Relaxed point defects in SnGe4O9 (C2)

Each is one defect in a periodic cell, named by the atoms that it adds and removes. Nearby atoms may have rearranged, and its site needn't be the most stable one. Unless it was free, the lattice is the bulk crystal's, which may come from another functional.

Ge in place of one O atom (Ge21O44Sn5, charge +2), loosely relaxed in r2SCAN:
70
Lattice="0.254 -5.7523 -8.4345 0.254 5.7523 -8.4345 9.3578 0 -4.1571" pbc="T T T"
O 5.393 1.053 -17.512
O 9.102 -1.911 -17.292
Sn 8.116 -0.076 -16.466
O 2.965 0.894 -16.405
O 6.926 -2.004 -16.145
Ge 8.867 3.511 -15.499
O 4.926 2.151 -15.224
O 8.962 -3.419 -14.902
O 1.809 -0.825 -14.929
O 4.77 -0.843 -14.844
Ge 3.339 0.189 -14.826
O 9.247 -0.638 -14.637
O 8.911 2.173 -14.367
Ge 4.866 3.334 -13.926
Ge 8.873 -2.15 -13.676
O 3.329 1.046 -13.319
O 7.118 -1.961 -13.195
Ge 2.022 2.299 -12.925
O 2.455 -2.689 -12.803
Ge 5.866 -3.38 -12.651
Sn 6.097 -0.068 -12.581
Ge 9.566 2.273 -12.618
O 5.757 2.807 -12.479
O 0.884 0.929 -12.285
O 8.286 0.991 -12.13
O 8.495 3.767 -12.064
O 4.936 -1.954 -11.866
Ge 3.247 -2.247 -11.303
Ge 6.951 3.356 -11.296
Ge 7.939 -5.01 -10.979
O 2.731 2.049 -11.047
O 6.898 -3.424 -10.925
O 6.387 5.002 -10.73
Ge 4.807 -5.566 -10.552
O 2.788 -0.678 -10.555
Ge 1.412 0.503 -10.621
O 3.425 4.83 -10.592
O 7.104 -0.639 -10.452
Ge 8.542 0.548 -10.42
O 2.935 -3.481 -10.103
O 7.14 2.147 -10.009
Ge 2.967 3.294 -9.82
Ge 6.589 -2.148 -9.672
O 4.927 -1.959 -9.09
O 1.421 3.719 -9.034
O 1.532 1.029 -8.924
O 8.965 0.954 -8.732
O 4.13 2.845 -8.582
Sn 0.735 5.692 -8.584
Ge 3.87 -3.465 -8.488
Sn 3.777 -0.131 -8.372
O 7.48 -2.75 -8.301
Ge 7.838 2.314 -8.125
O 2.711 -1.988 -7.835
O 6.518 1.098 -7.625
Ge 0.968 -2.128 -7.361
Ge 5.031 3.366 -7.15
O 0.834 2.143 -6.676
O 0.626 -0.638 -6.391
O 8.196 -0.749 -6.214
O 0.839 -3.429 -6.144
O 5.246 -0.875 -6.143
Ge 6.675 0.188 -6.138
O 4.842 2.2 -5.86
Ge 1.006 3.504 -5.563
O 2.956 -2.047 -4.947
Sn 1.847 -0.075 -4.46
O 6.89 1.004 -4.539
O 0.801 -1.961 -3.736
O 4.406 1.123 -3.582

Ge in place of one O atom (Ge21O44Sn5, charge +4), loosely relaxed in r2SCAN:
70
Lattice="0.254 -5.7523 -8.4345 0.254 5.7523 -8.4345 9.3578 0 -4.1571" pbc="T T T"
Sn 7.49 0.835 -17.806
O 5.479 0.969 -17.434
Sn 0.77 -0.071 -16.87
Ge 9.208 -0.768 -16.649
O 3.017 0.952 -16.319
O 7.044 -2.134 -16.147
Ge 5.338 -2.302 -15.607
Ge 8.777 3.325 -15.566
O 9.019 -3.514 -15.301
O 5.089 2.129 -15.115
O 1.917 -0.9 -14.88
O 4.898 -0.735 -14.907
O 9.275 -0.824 -14.799
Ge 3.388 0.173 -14.778
O 8.982 2.035 -14.386
Ge 8.629 -2.387 -14.011
Ge 1.311 -2.259 -13.885
Ge 4.852 3.295 -13.819
O 7.074 -2.004 -13.243
O 3.439 0.981 -13.226
Ge 2.116 2.202 -12.8
Ge 5.916 -3.485 -12.724
O 2.476 -2.739 -12.663
Sn 6.189 0.032 -12.692
Ge 9.541 2.299 -12.579
O 5.782 2.815 -12.385
O 1.019 0.682 -12.19
O 8.305 0.971 -12.147
O 8.474 3.806 -12.014
O 5.073 -2.039 -11.683
Ge 3.341 -2.281 -11.205
Ge 6.902 3.522 -11.222
O 6.9 -3.559 -10.881
O 2.672 2.001 -10.932
Ge 4.538 -5.406 -10.564
O 7.11 -0.617 -10.582
O 3.26 4.88 -10.561
O 6.243 5.069 -10.584
Ge 8.658 0.404 -10.507
O 2.769 -0.805 -10.384
Ge 1.47 0.47 -10.439
O 3.298 -3.687 -10.098
O 7.252 2.278 -10.004
Ge 6.435 -2.089 -9.927
Ge 2.924 3.328 -9.74
O 4.969 -1.934 -8.947
O 1.379 3.684 -8.944
O 8.794 0.679 -8.773
O 1.482 0.971 -8.76
O 0.354 -2.855 -8.571
O 4.225 2.931 -8.645
O 7.459 -2.907 -8.515
Ge 3.958 -3.442 -8.308
Ge 7.573 1.972 -8.225
Sn 3.822 -0.087 -8.136
O 2.836 -2.058 -7.677
O 6.292 0.825 -7.719
Ge 1.161 -2.335 -7.114
O 0.742 2.136 -6.547
O 0.702 -0.772 -6.383
O 8.036 -0.97 -6.282
Ge 6.576 0.032 -6.16
O 5.061 -0.873 -6.059
O 0.918 -3.642 -5.956
O 4.758 2.305 -5.887
O 2.944 -2.109 -4.831
O 6.982 1.085 -4.818
Sn 1.726 -0.159 -4.323
O 0.748 -2.111 -3.709
O 4.445 1.01 -3.724

Ge in place of one O atom (Ge21O44Sn5, charge -2), loosely relaxed in r2SCAN:
70
Lattice="0.254 -5.7523 -8.4345 0.254 5.7523 -8.4345 9.3578 0 -4.1571" pbc="T T T"
O 8.888 -2.129 -17.5
O 5.703 0.803 -17.167
Sn 7.873 -0.079 -16.966
O 6.663 -1.883 -16.335
O 3.209 0.944 -16.212
Ge 5.146 -2.151 -15.458
Ge 8.913 3.534 -15.429
O 5.404 2.188 -15.011
O 8.985 -0.765 -14.876
O 1.632 -0.777 -14.563
Ge 3.017 0.337 -14.584
O 4.545 -0.77 -14.509
O 1.663 2.09 -14.306
O 8.635 2.286 -14.255
Ge 8.492 -2.319 -13.984
O 6.848 -1.966 -13.289
O 3.536 1.046 -13.051
O 2.252 -2.936 -12.686
O 5.825 3.096 -12.675
Ge 5.77 -3.458 -12.636
Ge 9.53 2.264 -12.621
Sn 5.583 -0.115 -12.513
Ge 2.296 2.352 -12.507
Sn 9.276 5.675 -12.47
O 8.353 0.946 -12.072
O 0.995 1.14 -12.028
O 4.64 -2.086 -11.925
O 8.438 3.683 -11.9
Ge 6.771 3.521 -11.311
Ge 2.949 -2.425 -11.087
O 6.542 -3.655 -10.879
O 3.15 2.346 -10.865
O 2.751 -0.662 -10.699
O 7.265 -0.929 -10.612
Ge 8.745 0.095 -10.598
Ge 1.173 0.195 -10.563
O 6.394 5.084 -10.568
Ge 4.946 -5.263 -10.448
O 3.463 5.11 -10.446
O 6.506 2.234 -10.161
O 3.783 -3.756 -10.01
Ge 6.716 -2.33 -9.723
Ge 2.866 3.602 -9.686
Ge 1.166 -3.501 -9.47
O 8.773 0.962 -9.07
O 1.196 3.868 -9.098
O 1.41 1.025 -9.046
O 5.215 -1.962 -8.87
Ge 7.445 2.206 -8.619
O 7.852 -2.772 -8.465
Sn 4.168 -0.027 -8.275
Ge 4.308 -3.583 -8.18
O 3.73 3.113 -8.243
O 6.264 0.798 -8.085
O 3.256 -2.097 -7.394
Ge 1.448 -2.477 -7.244
O 7.877 2.097 -6.828
O 1.099 2.191 -6.831
O 0.837 -0.949 -6.434
Ge 6.703 0.519 -6.362
O 8.109 -0.664 -6.252
O 5.196 -0.603 -6.3
O 4.914 2.16 -5.99
Ge 4.622 -2.165 -5.639
Ge 0.928 3.342 -5.537
O 3.078 -1.902 -4.752
O 6.869 1.042 -4.673
Sn 2.147 -0.056 -4.072
O 4.393 0.869 -3.748
O 0.938 -1.918 -3.489

Ge in place of one O atom (Ge21O44Sn5, charge -4), loosely relaxed in r2SCAN:
70
Lattice="0.254 -5.7523 -8.4345 0.254 5.7523 -8.4345 9.3578 0 -4.1571" pbc="T T T"
O 8.872 -1.923 -17.473
O 5.434 0.835 -17.328
O 6.615 -1.971 -16.486
Sn 7.724 0.171 -16.521
O 2.983 1.109 -16.233
Ge 5.13 -2.256 -15.616
Ge 8.944 3.547 -15.285
O 5.182 2.127 -15.146
O 4.721 -0.756 -14.779
O 1.795 -0.751 -14.653
Ge 3.259 0.276 -14.716
O 9.244 -1.118 -14.519
O 8.701 2.227 -14.174
Ge 8.782 -2.776 -13.725
O 7.003 -2.142 -13.232
O 3.51 1.008 -13.153
O 6.009 3.13 -12.87
Ge 5.756 -3.54 -12.795
Sn 6.181 -0.211 -12.652
Sn 9.577 -5.48 -12.636
O 2.014 -2.799 -12.521
Ge 2.269 2.232 -12.545
O 4.699 -2.002 -12.24
O 8.443 0.969 -12.039
O 1.03 0.931 -11.94
O 8.581 3.849 -11.93
Ge 6.889 3.592 -11.443
Ge 3.226 -2.347 -11.323
O 6.123 -3.773 -10.989
O 3.213 2.254 -10.971
O 6.324 5.065 -10.682
Ge 4.955 -5.282 -10.64
O 7.201 -0.844 -10.586
O 2.764 -0.852 -10.51
Ge 8.7 0.181 -10.495
O 3.459 5.076 -10.529
Ge 1.215 0.055 -10.416
Ge 8.615 -4.262 -10.287
O 6.673 2.277 -10.296
O 3.241 -3.607 -10.089
Ge 2.916 3.534 -9.822
Ge 6.995 -2.512 -9.749
O 5.207 -2.096 -9.188
O 1.28 3.758 -9.202
O 1.5 0.995 -8.972
O 8.81 1.146 -9.048
Ge 7.46 2.356 -8.629
Sn 4.312 -0.161 -8.474
Ge 4.121 -3.473 -8.379
Ge 0.294 2.316 -8.423
O 3.718 2.99 -8.368
O 6.333 0.853 -8.16
O 7.361 -2.339 -7.964
O 3.199 -1.987 -7.511
Ge 1.277 -2.261 -7.267
O 7.907 2.077 -6.828
O 1.147 2.284 -6.764
O 5.29 -0.689 -6.476
Ge 6.822 0.448 -6.481
O 8.302 -0.57 -6.255
O 0.845 -0.761 -6.171
O 4.83 2.145 -6.077
O 1.122 -3.509 -5.763
Ge 4.622 -2.187 -5.734
Ge 0.876 3.495 -5.53
O 3.088 -1.952 -4.81
O 6.761 0.891 -4.759
Sn 2.019 -0.108 -4.143
O 4.17 0.911 -3.888
O 0.916 -2.055 -3.503

Ge in place of one O atom (Ge21O44Sn5, charge +3, atomic moments summing to 0.8 μB), loosely relaxed in r2SCAN:
70
Lattice="0.254 -5.7523 -8.4345 0.254 5.7523 -8.4345 9.3578 0 -4.1571" pbc="T T T"
O 5.348 1.02 -17.501
O 9.156 -1.928 -17.304
Sn 8.244 -0.136 -16.583
O 2.869 0.878 -16.453
O 6.97 -1.958 -16.159
Ge 5.308 -2.324 -15.606
Ge 8.886 3.524 -15.465
O 4.771 2.068 -15.21
O 8.977 -3.399 -14.899
O 1.864 -0.811 -14.902
O 4.803 -0.781 -14.864
Ge 3.416 0.306 -14.849
O 9.193 -0.598 -14.684
O 8.995 2.165 -14.352
Ge 4.854 3.312 -13.93
Ge 8.854 -2.118 -13.692
O 3.28 1.035 -13.279
O 7.106 -1.95 -13.188
O 7.141 -4.732 -12.964
Ge 1.993 2.318 -12.949
O 2.492 -2.73 -12.808
Ge 5.848 -3.357 -12.677
Sn 6.075 -0.074 -12.552
Ge 9.593 2.232 -12.585
O 5.781 2.79 -12.502
O 0.846 0.933 -12.302
O 8.279 0.995 -12.102
O 8.53 3.747 -12.034
O 4.938 -1.944 -11.856
Ge 3.24 -2.22 -11.31
Ge 6.956 3.339 -11.301
Ge 7.871 -5.021 -11.006
O 2.663 2.065 -11.03
O 6.894 -3.442 -10.897
O 6.406 5.027 -10.792
O 3.44 4.821 -10.66
Ge 4.794 -5.549 -10.578
O 2.746 -0.666 -10.565
Ge 1.383 0.548 -10.619
O 7.096 -0.668 -10.414
Ge 8.526 0.514 -10.399
O 2.927 -3.492 -10.151
O 7.139 2.158 -9.993
Ge 2.982 3.324 -9.828
Ge 6.588 -2.173 -9.622
O 4.912 -1.99 -9.082
O 1.446 3.732 -8.996
O 1.534 0.981 -8.895
O 8.971 0.953 -8.728
O 4.181 2.896 -8.62
Ge 3.812 -3.466 -8.538
Sn 3.753 -0.121 -8.395
Sn 0.69 5.559 -8.35
O 7.432 -2.752 -8.204
Ge 7.854 2.306 -8.111
O 2.688 -1.991 -7.87
O 6.539 1.101 -7.593
Ge 0.95 -2.114 -7.378
O 0.885 2.13 -6.671
O 0.623 -0.639 -6.391
O 0.817 -3.43 -6.17
O 5.305 -0.943 -6.173
O 8.251 -0.74 -6.133
Ge 6.701 0.168 -6.122
O 4.838 2.254 -5.89
Ge 1.071 3.488 -5.569
O 2.951 -2.046 -4.96
Sn 1.859 -0.052 -4.464
O 0.781 -1.95 -3.765
O 4.413 1.125 -3.615

Ge in place of one O atom (Ge21O44Sn5, charge +1, atomic moments summing to 0.6 μB), loosely relaxed in r2SCAN:
70
Lattice="0.254 -5.7523 -8.4345 0.254 5.7523 -8.4345 9.3578 0 -4.1571" pbc="T T T"
Ge 8.86 1.069 -19.005
O 5.404 1.058 -17.503
O 9.071 -1.942 -17.255
Sn 7.9 -0.055 -16.5
O 2.906 0.974 -16.367
O 6.882 -2.055 -16.134
Ge 8.828 3.469 -15.534
O 5 2.201 -15.257
O 8.958 -3.469 -14.918
O 4.691 -0.858 -14.864
O 1.723 -0.79 -14.827
Ge 3.247 0.164 -14.843
O 9.289 -0.689 -14.643
O 8.923 2.15 -14.386
Ge 4.833 3.338 -13.944
Ge 8.892 -2.177 -13.713
O 3.353 1.109 -13.377
O 7.154 -1.978 -13.217
O 2.49 -2.685 -12.808
Ge 2.077 2.31 -12.805
Ge 5.994 -3.475 -12.623
Sn 6.156 -0.091 -12.605
Ge 9.573 2.293 -12.627
O 5.752 2.862 -12.503
O 0.915 0.96 -12.269
O 8.308 0.969 -12.168
O 8.476 3.769 -12.106
O 5.028 -2.03 -11.814
Ge 3.302 -2.252 -11.31
Ge 6.95 3.379 -11.297
O 2.776 2.079 -11.013
O 7.084 -3.419 -10.949
O 2.825 -0.662 -10.6
Ge 1.379 0.461 -10.612
O 3.437 4.856 -10.572
Ge 4.907 -5.633 -10.522
O 7.092 -0.617 -10.485
O 6.364 4.831 -10.459
Ge 8.529 0.579 -10.433
O 2.937 -3.456 -10.098
O 7.194 2.104 -10.062
Ge 6.569 -2.161 -9.76
Ge 2.94 3.345 -9.783
O 4.933 -1.962 -9.099
O 1.391 3.723 -8.999
O 1.532 1.014 -8.925
O 8.957 0.924 -8.724
Ge 3.87 -3.482 -8.479
O 4.079 2.826 -8.546
O 7.506 -2.76 -8.395
Sn 3.778 -0.124 -8.412
Ge 7.817 2.296 -8.144
O 2.702 -1.975 -7.811
O 6.467 1.076 -7.73
Ge 0.955 -2.087 -7.397
Ge 4.989 3.342 -7.119
O 0.802 2.146 -6.658
O 0.612 -0.633 -6.388
O 8.051 -0.813 -6.275
O 5.101 -0.835 -6.192
Ge 6.548 0.194 -6.223
O 0.734 -3.377 -6.098
O 4.856 2.185 -5.819
Ge 0.981 3.5 -5.524
O 2.917 -2.041 -4.955
O 6.928 0.958 -4.685
Sn 1.827 -0.06 -4.416
O 0.797 -1.95 -3.696
O 4.512 1.058 -3.548
Sn 0.199 0.04 -0.406

Ge in place of one O atom (Ge21O44Sn5, charge -1, atomic moments summing to 0.6 μB), loosely relaxed in r2SCAN:
70
Lattice="0.254 -5.7523 -8.4345 0.254 5.7523 -8.4345 9.3578 0 -4.1571" pbc="T T T"
O 8.877 -2.1 -17.516
O 5.62 0.906 -17.268
Sn 7.865 -0.106 -16.962
O 6.659 -1.895 -16.376
O 3.168 0.99 -16.232
Ge 5.154 -2.155 -15.473
Ge 8.912 3.505 -15.416
O 5.344 2.197 -15.054
O 8.959 -0.795 -14.848
O 1.677 -0.778 -14.576
O 4.599 -0.715 -14.594
Ge 3.043 0.365 -14.59
O 1.723 2.041 -14.23
O 8.668 2.25 -14.239
Ge 8.507 -2.363 -13.969
O 6.858 -1.958 -13.349
O 3.588 0.964 -13.004
Ge 5.848 -3.44 -12.67
Sn 5.778 0.041 -12.73
O 5.898 3.083 -12.739
Ge 9.578 2.252 -12.599
O 2.107 -2.887 -12.536
Ge 2.354 2.287 -12.454
Sn 9.212 5.609 -12.48
O 4.753 -1.96 -12.054
O 8.399 0.941 -12.056
O 1.073 1.039 -11.995
O 8.45 3.665 -11.876
Ge 3.215 -2.356 -11.269
Ge 6.761 3.51 -11.317
O 6.557 -3.612 -10.91
O 3.208 2.337 -10.831
O 7.245 -0.899 -10.62
Ge 8.728 0.1 -10.564
O 6.356 5.082 -10.595
Ge 4.911 -5.279 -10.506
Ge 1.14 0.135 -10.508
O 3.421 5.138 -10.458
O 2.616 -0.91 -10.447
O 6.514 2.223 -10.17
O 3.585 -3.632 -10.07
Ge 6.708 -2.309 -9.729
Ge 2.877 3.615 -9.684
Ge 1.084 -3.563 -9.273
O 8.786 0.988 -9.055
O 1.199 3.854 -9.09
O 1.443 0.998 -9.021
O 5.176 -1.948 -8.919
Ge 7.442 2.216 -8.609
O 7.834 -2.752 -8.46
Sn 4.122 0 -8.286
Ge 4.234 -3.509 -8.227
O 3.717 3.115 -8.236
O 6.271 0.795 -8.1
O 3.204 -2.051 -7.393
Ge 1.408 -2.496 -7.138
O 7.889 2.079 -6.821
O 1.142 2.202 -6.794
Ge 6.695 0.502 -6.381
O 0.821 -0.957 -6.322
O 5.179 -0.597 -6.315
O 8.116 -0.69 -6.227
O 4.938 2.156 -6.004
Ge 4.619 -2.155 -5.649
Ge 0.924 3.372 -5.525
O 3.103 -1.933 -4.712
O 6.864 0.987 -4.679
Sn 2.035 -0.122 -4.143
O 4.359 0.995 -3.747
O 0.952 -1.976 -3.463

Ge in place of one O atom (Ge21O44Sn5, charge -3, atomic moments summing to 0.6 μB), loosely relaxed in r2SCAN:
70
Lattice="0.254 -5.7523 -8.4345 0.254 5.7523 -8.4345 9.3578 0 -4.1571" pbc="T T T"
O 8.86 -1.959 -17.5
O 5.436 0.854 -17.299
Sn 7.758 -0.069 -16.681
O 6.629 -1.989 -16.45
O 2.986 1.078 -16.235
Ge 5.125 -2.251 -15.581
Ge 8.957 3.57 -15.299
O 5.171 2.173 -15.136
O 4.741 -0.739 -14.76
O 9.089 -0.982 -14.707
Ge 3.262 0.28 -14.702
O 1.807 -0.774 -14.646
O 8.703 2.242 -14.197
Ge 8.786 -2.682 -13.824
O 6.995 -2.127 -13.246
O 3.529 1.016 -13.143
Ge 5.778 -3.538 -12.781
O 6.045 3.159 -12.828
Sn 9.562 -5.688 -12.621
Sn 6.13 -0.228 -12.592
O 2.002 -2.84 -12.528
Ge 2.304 2.263 -12.541
O 4.683 -2.009 -12.229
O 1.044 0.977 -12.001
O 8.422 0.968 -12.041
O 8.586 3.852 -11.914
Ge 6.892 3.615 -11.387
Ge 3.204 -2.363 -11.323
O 6.159 -3.75 -10.974
O 3.206 2.266 -10.945
Ge 4.956 -5.244 -10.607
O 7.24 -0.899 -10.604
O 6.359 5.088 -10.583
O 2.661 -0.902 -10.502
Ge 1.161 0.092 -10.485
Ge 8.722 0.154 -10.515
O 3.481 5.082 -10.522
Ge 8.7 -4.198 -10.307
O 6.648 2.273 -10.282
O 3.276 -3.647 -10.116
Ge 2.933 3.557 -9.804
Ge 6.964 -2.503 -9.688
O 5.18 -2.087 -9.171
O 1.281 3.785 -9.178
O 8.815 1.119 -9.065
O 1.471 0.981 -9.01
Ge 7.444 2.278 -8.632
Sn 4.273 -0.166 -8.463
Ge 4.096 -3.474 -8.367
Ge 0.281 2.284 -8.436
O 3.719 3.005 -8.344
O 6.324 0.811 -8.152
O 7.355 -2.134 -7.952
O 3.111 -2.001 -7.597
Ge 1.25 -2.258 -7.276
O 7.902 2.046 -6.844
O 1.141 2.265 -6.784
Ge 6.816 0.436 -6.459
O 5.261 -0.673 -6.447
O 0.898 -0.735 -6.201
O 8.32 -0.57 -6.166
O 4.842 2.136 -6.063
O 1.175 -3.489 -5.766
Ge 4.662 -2.177 -5.679
Ge 0.888 3.463 -5.539
O 3.111 -1.942 -4.804
O 6.79 0.902 -4.74
Sn 2.053 -0.088 -4.159
O 4.219 0.891 -3.877
O 0.928 -2.027 -3.506

Ge in place of one Sn atom (Ge21O45Sn4, charge +2), loosely relaxed in r2SCAN:
70
Lattice="0.254 -5.7523 -8.4345 0.254 5.7523 -8.4345 9.3578 0 -4.1571" pbc="T T T"
O 8.842 -2.043 -17.517
O 5.454 0.966 -17.346
Sn 7.849 -0.097 -16.89
O 6.658 -1.994 -16.335
O 2.905 1.133 -16.235
Ge 8.88 3.422 -15.4
O 5.157 2.357 -15.241
O 4.512 -0.902 -14.786
Ge 3.067 0.224 -14.75
O 9.325 -0.94 -14.685
O 1.582 -0.722 -14.661
O 9.088 2.088 -14.242
Ge 8.62 -2.406 -13.976
Ge 1.18 -2.255 -13.882
O 3.533 1.04 -13.258
O 7.041 -2.021 -13.24
Sn 5.897 -0.101 -12.751
O 6.021 3.229 -12.824
Ge 9.237 5.456 -12.83
Ge 5.97 -3.495 -12.556
Ge 2.225 2.229 -12.636
O 2.029 -2.598 -12.38
O 4.844 -1.975 -12.077
O 1.083 0.861 -12.092
O 8.489 1.038 -12.047
O 8.568 3.794 -11.989
Ge 6.902 3.542 -11.356
Ge 3.302 -2.245 -11.233
O 6.719 -3.55 -10.864
O 3.024 2.128 -10.943
O 7.146 -0.782 -10.582
Ge 4.938 -5.477 -10.504
Ge 8.644 0.199 -10.523
Ge 1.32 0.274 -10.459
O 3.53 4.902 -10.491
O 6.478 5.069 -10.53
O 2.974 -0.655 -10.376
O 6.62 2.237 -10.229
O 3.186 -3.517 -10.048
Ge 6.687 -2.248 -9.698
Ge 2.964 3.392 -9.742
O 5.035 -1.86 -9.073
O 8.714 0.987 -8.958
O 1.394 3.769 -8.99
O 1.738 0.859 -8.803
Ge 7.44 2.264 -8.574
O 0.288 -2.965 -8.502
Ge 3.973 -3.506 -8.378
Sn 3.932 -0.208 -8.412
O 3.881 2.624 -8.395
O 7.618 -2.814 -8.324
Ge 0.411 2.284 -8.314
O 6.116 0.833 -8.091
O 2.857 -1.902 -7.755
Ge 1.217 -2.395 -7.12
Ge 4.864 3.372 -7.109
O 8.005 2.041 -6.738
O 1.189 2.227 -6.632
O 4.874 -0.556 -6.432
O 0.727 -0.853 -6.325
Ge 6.492 0.489 -6.348
O 7.931 -0.836 -6.213
O 5.07 2.074 -5.924
O 1.081 -3.569 -5.837
Ge 4.581 -2.172 -5.613
O 3.004 -1.973 -4.819
O 6.862 0.836 -4.64
Sn 1.928 -0.153 -4.149
O 4.388 1.045 -3.62
O 0.883 -1.999 -3.502

Sn in place of one O atom (Ge20O44Sn6, charge +2), loosely relaxed in r2SCAN:
70
Lattice="0.254 -5.7523 -8.4345 0.254 5.7523 -8.4345 9.3578 0 -4.1571" pbc="T T T"
Sn 8.858 1.096 -18.546
O 5.421 1.036 -17.489
O 9.055 -1.942 -17.24
O 2.911 0.979 -16.373
Sn 7.602 -0.159 -16.168
O 6.828 -2.107 -16.114
O 5.039 2.178 -15.263
O 8.97 -3.475 -14.923
O 4.687 -0.875 -14.898
Ge 3.247 0.169 -14.856
O 1.718 -0.807 -14.824
O 9.219 -0.684 -14.652
O 8.889 2.158 -14.434
Ge 4.909 3.339 -13.967
Ge 8.896 -2.209 -13.697
O 3.382 1.072 -13.364
O 7.151 -1.985 -13.233
O 2.473 -2.739 -12.828
Ge 2.185 2.353 -12.802
Sn 9.611 5.589 -12.811
Ge 9.555 2.261 -12.669
Ge 5.997 -3.475 -12.609
Sn 6.128 -0.084 -12.589
O 5.809 2.826 -12.525
O 0.908 1.045 -12.328
O 8.288 0.984 -12.187
O 8.466 3.776 -12.11
O 4.995 -2.007 -11.847
Ge 3.28 -2.263 -11.339
Ge 6.934 3.377 -11.276
O 7.021 -3.368 -10.963
O 2.8 2.076 -11.018
Ge 1.329 0.457 -10.672
O 2.753 -0.681 -10.644
O 3.418 4.876 -10.572
Ge 4.895 -5.628 -10.523
O 7.084 -0.564 -10.501
Ge 8.561 0.593 -10.455
O 6.342 4.822 -10.449
O 2.972 -3.458 -10.105
O 7.209 2.109 -10.056
Ge 6.562 -2.104 -9.791
Ge 2.921 3.363 -9.805
O 4.966 -1.953 -9.066
O 1.34 3.73 -9.058
O 1.501 1.008 -8.986
O 8.997 0.924 -8.745
O 7.69 -2.768 -8.56
Ge 3.881 -3.493 -8.479
Sn 3.788 -0.117 -8.453
O 4.018 2.805 -8.543
Ge 7.849 2.279 -8.156
O 2.747 -1.961 -7.83
O 6.507 1.06 -7.747
Ge 1.006 -2.068 -7.421
Ge 8.64 -2.265 -7.147
Ge 4.917 3.288 -7.107
O 0.784 2.153 -6.696
O 0.632 -0.616 -6.43
O 8.111 -0.806 -6.276
O 5.175 -0.852 -6.232
Ge 6.587 0.214 -6.223
O 0.884 -3.322 -6.097
O 4.862 2.128 -5.815
Ge 0.954 3.479 -5.518
O 3.018 -2.018 -4.941
O 6.95 0.946 -4.664
Sn 1.897 -0.02 -4.451
O 0.88 -1.914 -3.684
O 4.51 1.055 -3.552

Sn in place of one O atom (Ge20O44Sn6, charge +4), loosely relaxed in r2SCAN:
70
Lattice="0.254 -5.7523 -8.4345 0.254 5.7523 -8.4345 9.3578 0 -4.1571" pbc="T T T"
O 5.449 1.109 -17.432
Sn 8.686 -0.722 -16.839
O 3.002 1.03 -16.336
O 7.025 -2.231 -16.226
Sn 6.875 1.202 -15.799
O 8.97 -3.584 -15.217
O 2.021 -1.032 -15.053
O 4.956 -0.712 -15.085
O 5.239 2.178 -15.133
Ge 3.37 0.131 -14.873
O 9.356 -0.885 -14.818
O 8.526 2.201 -14.428
Ge 8.714 -2.36 -13.975
Ge 4.911 3.296 -13.765
O 7.115 -1.987 -13.299
O 3.439 0.941 -13.322
Ge 2.13 2.178 -12.813
O 2.175 -2.735 -12.686
Ge 9.475 2.262 -12.696
Ge 5.995 -3.485 -12.591
Sn 6.181 -0.141 -12.546
O 5.742 2.794 -12.297
O 0.898 0.841 -12.209
O 8.282 0.919 -12.188
O 8.461 3.767 -12.073
O 4.911 -2.002 -12.014
Ge 3.266 -2.266 -11.383
Ge 6.963 3.408 -11.193
O 2.775 1.997 -11.003
O 6.878 -3.482 -10.945
Ge 1.488 0.358 -10.586
Ge 5.002 -5.633 -10.5
O 2.877 -0.743 -10.529
O 7.162 -0.66 -10.545
Ge 8.729 0.425 -10.529
O 3.537 4.826 -10.513
O 6.5 4.883 -10.318
O 3.05 -3.56 -10.222
O 7.344 2.14 -10.01
Ge 6.59 -2.189 -9.829
Ge 2.921 3.314 -9.783
O 1.245 3.652 -9.227
O 4.975 -1.956 -9.084
O 1.385 0.989 -8.962
O 8.902 0.636 -8.77
Ge 3.802 -3.413 -8.59
O 0.392 -2.887 -8.528
O 4.037 2.818 -8.505
O 7.426 -2.752 -8.296
Sn 3.893 -0.122 -8.281
Ge 7.646 1.863 -8.21
O 6.318 0.755 -7.756
O 2.9 -2.047 -7.701
Ge 5.065 3.358 -7.158
Ge 1.22 -2.308 -7.099
Ge 8.66 -2.187 -7.076
O 0.715 2.1 -6.671
O 0.802 -0.711 -6.435
O 8.155 -0.729 -6.24
O 5.132 -0.912 -6.055
Ge 6.558 0.114 -6.123
O 0.941 -3.587 -5.947
O 4.911 2.188 -5.862
Ge 0.948 3.52 -5.617
O 2.986 -2.135 -4.891
O 7.035 1.041 -4.724
Sn 1.932 -0.094 -4.303
O 0.854 -2.022 -3.689
O 4.565 0.928 -3.597
Sn 0.036 0.012 -0.112
